Relaxed structures from a DFT study of Sn on Ir's site at the 1/2⟨110⟩ edge dislocation in Ir (Fm-3m)

They can include metastable forms and reference structures, such as a clean host or a free molecule. Learned potentials proposed many of the starting structures, and made any amorphous part.

The defect in the dipole's cell (Ir743Sn), relaxed in PBEsol with the first 508 atoms held:
744
Lattice="42.242 0 0 0.0701 26.5451 2.3458 0 0 9.383" pbc="T T T"
Ir 19.674 1.133 0.743
Ir 2.668 1.22 0.73
Ir 16.853 1.278 0.72
Ir 5.489 1.352 0.706
Ir 8.315 1.439 0.677
Ir 11.181 1.449 0.669
Ir 14.026 1.4 0.69
Ir 28.224 7.383 0.734
Ir 30.926 7.353 0.733
Ir 33.63 7.372 0.733
Ir 36.332 7.435 0.734
Ir 25.526 7.457 0.736
Ir 39.026 7.532 0.736
Ir 22.84 7.565 0.741
Ir 41.702 7.654 0.747
Ir 39.303 0.955 0.769
Ir 42.103 1.085 0.75
Ir 20.177 7.7 0.76
Ir 2.107 7.796 0.775
Ir 17.555 7.863 0.803
Ir 4.707 7.96 0.83
Ir 7.276 8.044 0.896
Ir 9.841 8.022 0.949
Ir 12.414 8.031 0.931
Ir 14.977 8.009 0.867
Ir 6.8 3.602 1.431
Ir 9.733 3.622 1.377
Ir 12.665 3.618 1.392
Ir 37.836 3.08 1.538
Ir 21.181 3.238 1.515
Ir 40.616 3.198 1.523
Ir 1.162 3.329 1.503
Ir 18.383 3.382 1.49
Ir 3.962 3.468 1.474
Ir 15.565 3.534 1.456
Ir 26.924 9.634 1.507
Ir 29.598 9.582 1.502
Ir 32.273 9.576 1.502
Ir 34.949 9.616 1.505
Ir 24.257 9.728 1.515
Ir 37.622 9.698 1.511
Ir 40.283 9.813 1.522
Ir 0.686 9.95 1.541
Ir 21.604 9.854 1.529
Ir 40.096 16.521 1.542
Ir 18.97 10.005 1.554
Ir 3.313 10.1 1.57
Ir 5.931 10.223 1.606
Ir 13.737 10.248 1.623
Ir 16.351 10.158 1.589
Ir 8.541 10.271 1.633
Ir 11.137 10.272 1.638
Ir 0.492 16.664 1.564
Ir 19.172 16.71 1.567
Ir 3.149 16.787 1.577
Ir 16.514 16.827 1.579
Ir 5.818 16.881 1.584
Ir 8.494 16.936 1.588
Ir 11.169 16.945 1.59
Ir 13.844 16.908 1.586
Ir 8.284 5.759 2.011
Ir 11.192 5.761 1.983
Ir 14.15 5.728 2.069
Ir 17.116 5.632 2.23
Ir 5.264 5.703 2.182
Ir 30.916 5.138 2.314
Ir 25.435 5.249 2.306
Ir 28.178 5.171 2.312
Ir 33.652 5.159 2.313
Ir 36.393 5.227 2.308
Ir 39.138 5.327 2.3
Ir 22.684 5.359 2.296
Ir 41.892 5.447 2.288
Ir 19.923 5.49 2.277
Ir 2.424 5.579 2.26
Ir 36.253 11.873 2.282
Ir 22.99 12.017 2.301
Ir 38.904 11.98 2.296
Ir 41.544 12.115 2.315
Ir 20.355 12.164 2.323
Ir 1.937 12.261 2.339
Ir 41.312 18.822 2.337
Ir 40.864 25.39 2.347
Ir 1.424 25.523 2.329
Ir 4.221 25.648 2.309
Ir 18.241 25.573 2.321
Ir 7.017 25.749 2.291
Ir 15.44 25.696 2.301
Ir 9.823 25.798 2.282
Ir 12.638 25.779 2.285
Ir 17.726 12.317 2.352
Ir 4.569 12.395 2.368
Ir 15.094 12.433 2.383
Ir 7.204 12.476 2.398
Ir 9.835 12.503 2.415
Ir 12.462 12.49 2.409
Ir 1.739 18.95 2.353
Ir 17.926 18.993 2.353
Ir 4.428 19.056 2.357
Ir 7.128 19.131 2.358
Ir 15.235 19.091 2.356
Ir 9.832 19.166 2.358
Ir 12.534 19.152 2.358
Ir 6.901 1.404 3.036
Ir 12.611 1.437 3.022
Ir 9.741 1.451 3.015
Ir 37.904 0.892 3.124
Ir 40.702 1.019 3.105
Ir 1.263 1.153 3.086
Ir 18.266 1.205 3.077
Ir 4.078 1.289 3.065
Ir 15.44 1.345 3.052
Ir 26.874 7.415 3.08
Ir 29.575 7.362 3.079
Ir 32.278 7.357 3.079
Ir 34.981 7.399 3.079
Ir 24.181 7.507 3.083
Ir 37.68 7.48 3.08
Ir 21.505 7.63 3.094
Ir 40.367 7.59 3.086
Ir 0.788 7.722 3.104
Ir 18.86 7.777 3.123
Ir 3.413 7.877 3.145
Ir 40.161 14.284 3.102
Ir 0.554 14.429 3.126
Ir 19.109 14.479 3.132
Ir 3.196 14.561 3.144
Ir 16.465 14.604 3.149
Ir 0.226 21.094 3.146
Ir 2.979 21.211 3.135
Ir 5.723 21.307 3.128
Ir 13.938 21.339 3.125
Ir 16.682 21.254 3.132
Ir 8.463 21.368 3.123
Ir 11.2 21.38 3.123
Ir 16.264 7.949 3.179
Ir 5.994 8.019 3.209
Ir 13.695 8.034 3.247
Ir 5.849 14.661 3.157
Ir 8.505 14.715 3.168
Ir 11.159 14.723 3.171
Ir 13.813 14.687 3.163
Ir 8.557 8.041 3.273
Ir 11.129 8.018 3.297
Ir 8.262 3.624 3.741
Ir 11.193 3.619 3.722
Ir 19.783 3.308 3.849
Ir 2.56 3.398 3.836
Ir 5.374 3.54 3.803
Ir 16.979 3.456 3.82
Ir 14.134 3.597 3.773
Ir 28.261 9.602 3.85
Ir 30.936 9.573 3.847
Ir 33.611 9.59 3.849
Ir 36.449 3.028 3.89
Ir 39.225 3.137 3.877
Ir 22.576 3.172 3.871
Ir 42.009 3.262 3.859
Ir 25.59 9.676 3.856
Ir 36.286 9.652 3.853
Ir 22.928 9.787 3.867
Ir 38.954 9.752 3.861
Ir 20.285 9.927 3.886
Ir 41.608 9.879 3.876
Ir 2.001 10.024 3.9
Ir 17.659 10.085 3.916
Ir 4.623 10.17 3.934
Ir 41.413 16.594 3.9
Ir 1.818 16.728 3.917
Ir 4.482 16.838 3.927
Ir 17.845 16.773 3.92
Ir 7.156 16.914 3.933
Ir 9.832 16.946 3.935
Ir 12.507 16.933 3.934
Ir 15.18 16.873 3.929
Ir 40.962 23.214 3.93
Ir 1.507 23.342 3.911
Ir 18.154 23.39 3.906
Ir 4.286 23.459 3.897
Ir 7.058 23.548 3.886
Ir 15.374 23.501 3.892
Ir 9.83 23.593 3.882
Ir 12.601 23.575 3.884
Ir 15.043 10.213 3.953
Ir 7.238 10.257 3.968
Ir 9.84 10.274 3.984
Ir 12.435 10.265 3.979
Ir 9.744 5.763 4.33
Ir 6.777 5.737 4.43
Ir 12.648 5.752 4.35
Ir 15.676 5.691 4.517
Ir 24.061 5.301 4.647
Ir 37.765 5.274 4.65
Ir 21.305 5.423 4.634
Ir 40.514 5.385 4.641
Ir 1.031 5.513 4.623
Ir 3.833 5.646 4.58
Ir 18.526 5.561 4.604
Ir 37.58 11.921 4.634
Ir 5.619 25.703 4.646
Ir 14.04 25.745 4.637
Ir 8.418 25.781 4.63
Ir 11.232 25.798 4.628
Ir 29.547 5.148 4.66
Ir 32.284 5.142 4.66
Ir 26.807 5.205 4.655
Ir 35.022 5.188 4.657
Ir 40.225 12.045 4.651
Ir 21.671 12.089 4.657
Ir 0.62 12.187 4.672
Ir 19.04 12.241 4.683
Ir 3.253 12.332 4.699
Ir 5.886 12.443 4.729
Ir 16.41 12.382 4.713
Ir 13.778 12.468 4.744
Ir 0.401 18.888 4.692
Ir 3.081 19.006 4.701
Ir 16.582 19.046 4.701
Ir 5.777 19.098 4.703
Ir 13.885 19.127 4.703
Ir 8.48 19.154 4.704
Ir 11.183 19.165 4.704
Ir 39.46 25.323 4.703
Ir 19.644 25.504 4.677
Ir 42.266 25.457 4.684
Ir 2.823 25.587 4.665
Ir 16.84 25.638 4.656
Ir 8.52 12.495 4.755
Ir 11.148 12.501 4.761
Ir 19.675 1.132 5.434
Ir 42.103 1.085 5.442
Ir 2.668 1.22 5.422
Ir 16.853 1.279 5.411
Ir 5.489 1.353 5.398
Ir 8.315 1.439 5.369
Ir 11.181 1.449 5.36
Ir 14.027 1.4 5.381
Ir 28.224 7.383 5.425
Ir 30.926 7.353 5.424
Ir 33.63 7.372 5.425
Ir 36.332 7.435 5.425
Ir 25.526 7.457 5.427
Ir 39.026 7.532 5.428
Ir 22.84 7.565 5.433
Ir 41.702 7.653 5.439
Ir 38.845 14.211 5.434
Ir 39.303 0.955 5.46
Ir 20.177 7.7 5.451
Ir 2.107 7.796 5.467
Ir 17.555 7.863 5.494
Ir 4.706 7.96 5.521
Ir 20.427 14.406 5.467
Ir 41.478 14.357 5.46
Ir 1.874 14.498 5.481
Ir 17.789 14.546 5.487
Ir 4.521 14.617 5.497
Ir 7.177 14.694 5.509
Ir 9.832 14.725 5.517
Ir 12.485 14.711 5.514
Ir 15.139 14.652 5.502
Ir 41.089 21.03 5.501
Ir 1.604 21.155 5.486
Ir 18.057 21.2 5.483
Ir 4.352 21.263 5.477
Ir 7.094 21.343 5.471
Ir 15.309 21.3 5.474
Ir 9.832 21.38 5.468
Ir 12.568 21.366 5.469
Ir 7.276 8.044 5.588
Ir 9.841 8.022 5.641
Ir 12.414 8.031 5.622
Ir 14.977 8.009 5.559
Ir 15.564 3.534 6.148
Ir 6.8 3.602 6.122
Ir 9.733 3.622 6.068
Ir 12.665 3.618 6.084
Ir 37.836 3.08 6.229
Ir 21.181 3.238 6.207
Ir 40.616 3.198 6.214
Ir 1.162 3.329 6.194
Ir 18.384 3.381 6.181
Ir 3.962 3.468 6.166
Ir 26.924 9.634 6.198
Ir 29.598 9.582 6.194
Ir 32.273 9.576 6.193
Ir 34.949 9.616 6.197
Ir 24.257 9.728 6.206
Ir 37.622 9.698 6.203
Ir 40.283 9.813 6.213
Ir 0.686 9.95 6.232
Ir 21.604 9.854 6.221
Ir 18.97 10.005 6.245
Ir 40.096 16.521 6.234
Ir 2.897 23.403 6.249
Ir 16.763 23.449 6.244
Ir 5.673 23.508 6.236
Ir 13.988 23.544 6.232
Ir 8.444 23.577 6.229
Ir 11.215 23.592 6.228
Ir 3.313 10.1 6.262
Ir 5.931 10.223 6.298
Ir 13.737 10.248 6.314
Ir 16.351 10.158 6.28
Ir 8.541 10.271 6.324
Ir 11.137 10.272 6.33
Ir 0.492 16.664 6.256
Ir 19.172 16.71 6.259
Ir 3.149 16.787 6.269
Ir 16.514 16.827 6.271
Ir 5.818 16.881 6.276
Ir 8.494 16.936 6.28
Ir 11.169 16.945 6.281
Ir 13.844 16.908 6.277
Ir 0.115 23.28 6.266
Ir 8.284 5.759 6.702
Ir 11.192 5.761 6.675
Ir 14.15 5.728 6.76
Ir 17.116 5.632 6.922
Ir 5.264 5.703 6.873
Ir 30.916 5.138 7.006
Ir 25.435 5.249 6.998
Ir 28.178 5.17 7.004
Ir 33.652 5.159 7.005
Ir 36.393 5.227 7
Ir 39.138 5.327 6.992
Ir 22.684 5.359 6.987
Ir 41.892 5.447 6.98
Ir 19.923 5.49 6.968
Ir 2.424 5.579 6.952
Ir 36.253 11.873 6.973
Ir 22.99 12.017 6.993
Ir 38.904 11.98 6.988
Ir 41.544 12.115 7.006
Ir 20.355 12.164 7.015
Ir 1.936 12.261 7.031
Ir 17.726 12.317 7.043
Ir 41.312 18.822 7.029
Ir 1.739 18.95 7.044
Ir 17.926 18.993 7.044
Ir 4.428 19.056 7.048
Ir 7.128 19.131 7.049
Ir 15.235 19.091 7.048
Ir 9.832 19.166 7.05
Ir 12.534 19.152 7.049
Ir 40.864 25.39 7.039
Ir 1.424 25.523 7.02
Ir 4.221 25.648 7.001
Ir 18.241 25.573 7.013
Ir 7.017 25.749 6.983
Ir 15.441 25.696 6.992
Ir 9.823 25.798 6.973
Ir 12.638 25.779 6.977
Ir 4.569 12.395 7.059
Ir 15.094 12.433 7.075
Ir 7.204 12.476 7.089
Ir 9.835 12.503 7.106
Ir 12.462 12.49 7.101
Ir 15.44 1.345 7.743
Ir 6.901 1.405 7.728
Ir 12.611 1.437 7.714
Ir 9.741 1.451 7.706
Ir 37.904 0.892 7.816
Ir 40.702 1.019 7.797
Ir 1.264 1.153 7.778
Ir 18.266 1.205 7.769
Ir 4.078 1.289 7.756
Ir 26.874 7.415 7.772
Ir 29.575 7.362 7.77
Ir 32.278 7.357 7.77
Ir 34.981 7.399 7.771
Ir 24.181 7.507 7.775
Ir 37.68 7.48 7.772
Ir 21.505 7.63 7.786
Ir 40.367 7.59 7.777
Ir 0.788 7.722 7.796
Ir 18.86 7.777 7.815
Ir 3.413 7.877 7.837
Ir 40.161 14.284 7.794
Ir 0.554 14.429 7.817
Ir 19.109 14.479 7.824
Ir 3.196 14.561 7.835
Ir 16.465 14.604 7.841
Ir 5.849 14.661 7.849
Ir 0.226 21.094 7.838
Ir 2.979 21.211 7.827
Ir 5.723 21.307 7.819
Ir 13.938 21.339 7.817
Ir 16.682 21.254 7.824
Ir 8.463 21.368 7.815
Ir 11.2 21.38 7.814
Ir 16.264 7.949 7.87
Ir 5.994 8.019 7.9
Ir 13.695 8.034 7.938
Ir 8.505 14.715 7.86
Ir 11.159 14.723 7.863
Ir 13.813 14.687 7.855
Ir 8.558 8.041 7.964
Ir 11.129 8.018 7.988
Ir 8.262 3.625 8.433
Ir 11.194 3.619 8.413
Ir 19.783 3.308 8.541
Ir 2.56 3.398 8.527
Ir 5.374 3.54 8.494
Ir 16.979 3.456 8.511
Ir 14.134 3.597 8.465
Ir 28.261 9.602 8.542
Ir 30.935 9.573 8.539
Ir 33.611 9.59 8.54
Ir 25.59 9.676 8.547
Ir 36.286 9.652 8.545
Ir 36.449 3.028 8.582
Ir 39.225 3.137 8.568
Ir 22.576 3.172 8.562
Ir 42.009 3.262 8.551
Ir 22.928 9.787 8.558
Ir 38.954 9.752 8.553
Ir 20.285 9.927 8.577
Ir 41.608 9.879 8.567
Ir 2.001 10.024 8.591
Ir 17.659 10.085 8.608
Ir 4.623 10.17 8.625
Ir 15.043 10.213 8.644
Ir 41.413 16.594 8.592
Ir 1.818 16.728 8.609
Ir 4.482 16.838 8.619
Ir 17.845 16.773 8.612
Ir 7.156 16.914 8.624
Ir 9.832 16.946 8.627
Ir 12.507 16.933 8.625
Ir 15.18 16.873 8.62
Ir 40.962 23.214 8.622
Ir 1.507 23.342 8.603
Ir 18.154 23.39 8.598
Ir 4.286 23.459 8.588
Ir 7.058 23.548 8.577
Ir 15.374 23.501 8.583
Ir 9.83 23.593 8.574
Ir 12.601 23.575 8.575
Ir 7.238 10.257 8.659
Ir 9.84 10.274 8.675
Ir 12.435 10.265 8.671
Ir 9.744 5.764 9.022
Ir 12.648 5.752 9.041
Ir 6.776 5.737 9.122
Ir 15.676 5.691 9.209
Ir 26.807 5.205 9.347
Ir 35.022 5.188 9.348
Ir 24.061 5.301 9.339
Ir 37.765 5.274 9.342
Ir 21.305 5.423 9.326
Ir 40.515 5.385 9.332
Ir 1.031 5.513 9.315
Ir 3.833 5.646 9.271
Ir 18.526 5.561 9.295
Ir 37.58 11.921 9.326
Ir 40.225 12.045 9.342
Ir 21.671 12.089 9.349
Ir 16.84 25.638 9.348
Ir 5.619 25.703 9.337
Ir 14.04 25.745 9.329
Ir 8.418 25.781 9.322
Ir 11.232 25.798 9.319
Ir 29.547 5.148 9.351
Ir 32.284 5.142 9.352
Ir 0.62 12.187 9.363
Ir 19.04 12.241 9.374
Ir 3.253 12.332 9.39
Ir 5.886 12.443 9.421
Ir 16.41 12.382 9.404
Ir 8.52 12.495 9.446
Ir 13.777 12.468 9.436
Ir 0.401 18.888 9.384
Ir 3.081 19.006 9.393
Ir 16.582 19.046 9.392
Ir 5.777 19.098 9.395
Ir 13.885 19.127 9.395
Ir 8.48 19.154 9.395
Ir 11.183 19.165 9.395
Ir 39.46 25.323 9.395
Ir 19.644 25.504 9.369
Ir 42.266 25.457 9.375
Ir 2.823 25.587 9.356
Ir 11.148 12.501 9.452
Ir 38.845 14.211 10.126
Ir 20.427 14.406 10.159
Ir 41.478 14.357 10.152
Ir 1.874 14.498 10.172
Ir 17.789 14.546 10.179
Ir 4.521 14.617 10.188
Ir 7.177 14.694 10.201
Ir 9.832 14.725 10.209
Ir 12.485 14.711 10.206
Ir 15.139 14.652 10.194
Ir 41.089 21.03 10.192
Ir 1.604 21.155 10.178
Ir 18.057 21.2 10.175
Ir 4.352 21.263 10.168
Ir 7.094 21.343 10.162
Ir 15.309 21.3 10.166
Ir 9.832 21.38 10.16
Ir 12.568 21.366 10.161
Ir 2.897 23.403 10.941
Ir 16.763 23.449 10.936
Ir 5.673 23.508 10.928
Ir 13.988 23.544 10.924
Ir 8.444 23.577 10.92
Ir 11.215 23.592 10.92
Ir 0.115 23.28 10.957
Ir 28.1 0.727 0.774
Ir 30.897 0.693 0.789
Ir 33.709 0.747 0.789
Ir 36.517 0.849 0.787
Ir 25.293 0.855 0.764
Ir 22.48 1 0.756
Ir 29.521 2.921 1.544
Ir 32.287 2.923 1.546
Ir 26.755 2.992 1.536
Ir 35.06 2.987 1.544
Ir 23.974 3.108 1.527
Ir 29.651 16.24 1.477
Ir 32.249 16.217 1.473
Ir 27.05 16.28 1.499
Ir 34.854 16.264 1.493
Ir 24.437 16.419 1.528
Ir 37.47 16.377 1.52
Ir 21.813 16.568 1.552
Ir 30.971 18.434 2.207
Ir 33.517 18.446 2.219
Ir 28.286 11.815 2.278
Ir 30.941 11.786 2.272
Ir 33.597 11.806 2.278
Ir 25.634 11.899 2.29
Ir 28.384 18.445 2.26
Ir 36.082 18.523 2.265
Ir 25.837 18.559 2.273
Ir 23.238 18.725 2.322
Ir 38.674 18.675 2.312
Ir 20.595 18.864 2.343
Ir 23.842 25.303 2.349
Ir 21.037 25.443 2.334
Ir 29.557 24.994 2.382
Ir 26.66 25.149 2.36
Ir 32.439 25.073 2.403
Ir 35.269 25.159 2.391
Ir 38.07 25.265 2.368
Ir 29.632 14.008 3.036
Ir 32.262 14.003 3.039
Ir 29.492 0.691 3.131
Ir 32.315 0.724 3.144
Ir 26.696 0.79 3.118
Ir 35.116 0.797 3.135
Ir 23.886 0.928 3.105
Ir 21.076 1.067 3.095
Ir 34.895 14.046 3.057
Ir 27.001 14.067 3.064
Ir 37.528 14.148 3.079
Ir 24.37 14.185 3.089
Ir 21.741 14.331 3.111
Ir 24.888 20.86 3.14
Ir 22.146 21.01 3.14
Ir 19.42 21.14 3.138
Ir 36.926 20.839 3.215
Ir 39.717 20.963 3.165
Ir 34.001 20.769 3.359
Ir 31.077 20.71 3.49
Ir 28.085 20.762 3.547
Ir 28.357 16.241 3.839
Ir 30.945 16.221 3.824
Ir 33.55 16.232 3.828
Ir 30.901 2.913 3.89
Ir 25.367 3.048 3.877
Ir 28.14 2.952 3.886
Ir 33.675 2.954 3.894
Ir 25.744 16.341 3.86
Ir 36.161 16.313 3.852
Ir 23.127 16.495 3.888
Ir 38.78 16.45 3.878
Ir 20.497 16.642 3.907
Ir 26.497 22.929 3.925
Ir 23.706 23.128 3.925
Ir 20.927 23.267 3.914
Ir 32.492 22.884 4.024
Ir 35.397 22.961 3.984
Ir 38.186 23.084 3.952
Ir 29.629 22.857 4.072
Ir 32.235 18.43 4.549
Ir 29.675 18.543 4.546
Ir 29.613 11.796 4.62
Ir 32.27 11.788 4.619
Ir 34.927 11.831 4.626
Ir 26.959 11.851 4.63
Ir 24.309 11.953 4.641
Ir 27.124 18.479 4.599
Ir 34.794 18.472 4.584
Ir 37.371 18.597 4.637
Ir 24.554 18.653 4.648
Ir 21.924 18.799 4.679
Ir 39.987 18.75 4.673
Ir 19.264 18.931 4.695
Ir 28.109 25.053 4.689
Ir 31 25.051 4.749
Ir 33.85 25.104 4.74
Ir 25.267 25.218 4.697
Ir 36.665 25.205 4.723
Ir 22.438 25.375 4.686
Ir 22.481 0.999 5.447
Ir 28.318 14.037 5.393
Ir 30.949 13.997 5.378
Ir 33.579 14.016 5.392
Ir 25.685 14.12 5.422
Ir 36.212 14.091 5.414
Ir 23.056 14.258 5.446
Ir 28.094 0.731 5.472
Ir 30.893 0.683 5.478
Ir 33.719 0.758 5.49
Ir 36.514 0.846 5.475
Ir 25.291 0.857 5.456
Ir 26.214 20.787 5.482
Ir 23.507 20.944 5.498
Ir 38.32 20.902 5.531
Ir 20.784 21.078 5.485
Ir 35.492 20.796 5.614
Ir 32.608 20.732 5.754
Ir 29.598 20.786 5.905
Ir 29.522 2.921 6.237
Ir 32.282 2.92 6.237
Ir 26.756 2.992 6.229
Ir 35.064 2.991 6.239
Ir 23.972 3.11 6.219
Ir 29.661 16.222 6.171
Ir 32.249 16.22 6.169
Ir 27.051 16.288 6.194
Ir 34.856 16.265 6.183
Ir 24.439 16.423 6.22
Ir 37.471 16.377 6.211
Ir 21.815 16.571 6.245
Ir 27.884 22.847 6.26
Ir 33.973 22.924 6.339
Ir 36.789 23.023 6.314
Ir 25.099 23.064 6.288
Ir 39.58 23.149 6.286
Ir 22.311 23.201 6.266
Ir 19.533 23.33 6.255
Ir 31.138 22.858 6.426
Ir 28.42 18.435 6.912
Ir 33.518 18.435 6.913
Ir 30.96 18.479 6.886
Ir 28.285 11.816 6.97
Ir 30.942 11.784 6.964
Ir 33.597 11.807 6.969
Ir 25.633 11.9 6.981
Ir 36.081 18.524 6.957
Ir 25.859 18.582 6.98
Ir 23.244 18.724 7.013
Ir 38.674 18.676 7.003
Ir 20.599 18.867 7.035
Ir 29.523 25.009 7.045
Ir 26.684 25.143 7.042
Ir 23.839 25.305 7.036
Ir 21.037 25.443 7.027
Ir 32.442 25.076 7.1
Ir 35.26 25.155 7.077
Ir 38.069 25.265 7.057
Ir 29.633 14.004 7.729
Ir 32.262 14.004 7.73
Ir 34.895 14.047 7.748
Ir 29.496 0.687 7.818
Ir 32.294 0.702 7.823
Ir 26.696 0.786 7.806
Ir 35.122 0.8 7.828
Ir 23.885 0.93 7.797
Ir 21.074 1.069 7.787
Ir 27.001 14.07 7.753
Ir 37.528 14.148 7.771
Ir 24.371 14.19 7.781
Ir 21.742 14.331 7.802
Ir 27.621 20.704 7.833
Ir 24.885 20.882 7.842
Ir 22.14 21.009 7.827
Ir 19.408 21.139 7.828
Ir 36.918 20.841 7.906
Ir 39.716 20.964 7.857
Ir 34.056 20.762 8.017
Ir 31.169 20.754 8.143
Ir 28.357 16.246 8.527
Ir 30.952 16.208 8.513
Ir 33.552 16.234 8.52
Ir 36.162 16.315 8.544
Ir 28.141 2.947 8.577
Ir 30.903 2.912 8.583
Ir 33.669 2.946 8.582
Ir 25.365 3.048 8.57
Ir 25.746 16.349 8.551
Ir 38.78 16.45 8.569
Ir 23.127 16.494 8.579
Ir 20.496 16.642 8.598
Ir 29.333 22.782 8.579
Ir 26.529 22.972 8.647
Ir 23.693 23.13 8.618
Ir 38.185 23.084 8.643
Ir 20.919 23.266 8.605
Ir 32.598 22.889 8.726
Ir 35.394 22.969 8.677
Ir 32.23 18.437 9.243
Ir 29.692 18.508 9.224
Ir 29.613 11.798 9.312
Ir 32.27 11.788 9.311
Ir 34.927 11.831 9.317
Ir 26.958 11.851 9.32
Ir 24.309 11.954 9.332
Ir 27.137 18.486 9.302
Ir 34.795 18.472 9.28
Ir 37.372 18.597 9.328
Ir 24.553 18.658 9.343
Ir 21.925 18.797 9.372
Ir 39.986 18.751 9.365
Ir 19.265 18.931 9.386
Ir 28.12 25.047 9.414
Ir 30.952 24.978 9.409
Ir 33.861 25.115 9.44
Ir 25.245 25.228 9.386
Ir 36.668 25.208 9.413
Ir 22.438 25.376 9.379
Ir 28.317 14.033 10.086
Ir 30.947 13.999 10.074
Ir 33.579 14.014 10.083
Ir 25.685 14.117 10.112
Ir 36.212 14.09 10.105
Ir 23.057 14.26 10.139
Ir 26.234 20.773 10.196
Ir 23.492 20.94 10.18
Ir 38.321 20.901 10.221
Ir 20.78 21.077 10.171
Ir 35.511 20.796 10.309
Ir 32.677 20.733 10.421
Sn 29.467 20.789 10.477
Ir 19.534 23.33 10.947
Ir 27.884 22.876 11.017
Ir 25.097 23.044 10.965
Ir 36.791 23.025 11.006
Ir 39.581 23.149 10.976
Ir 22.313 23.201 10.958
Ir 31.137 22.853 11.057
Ir 33.99 22.926 11.056
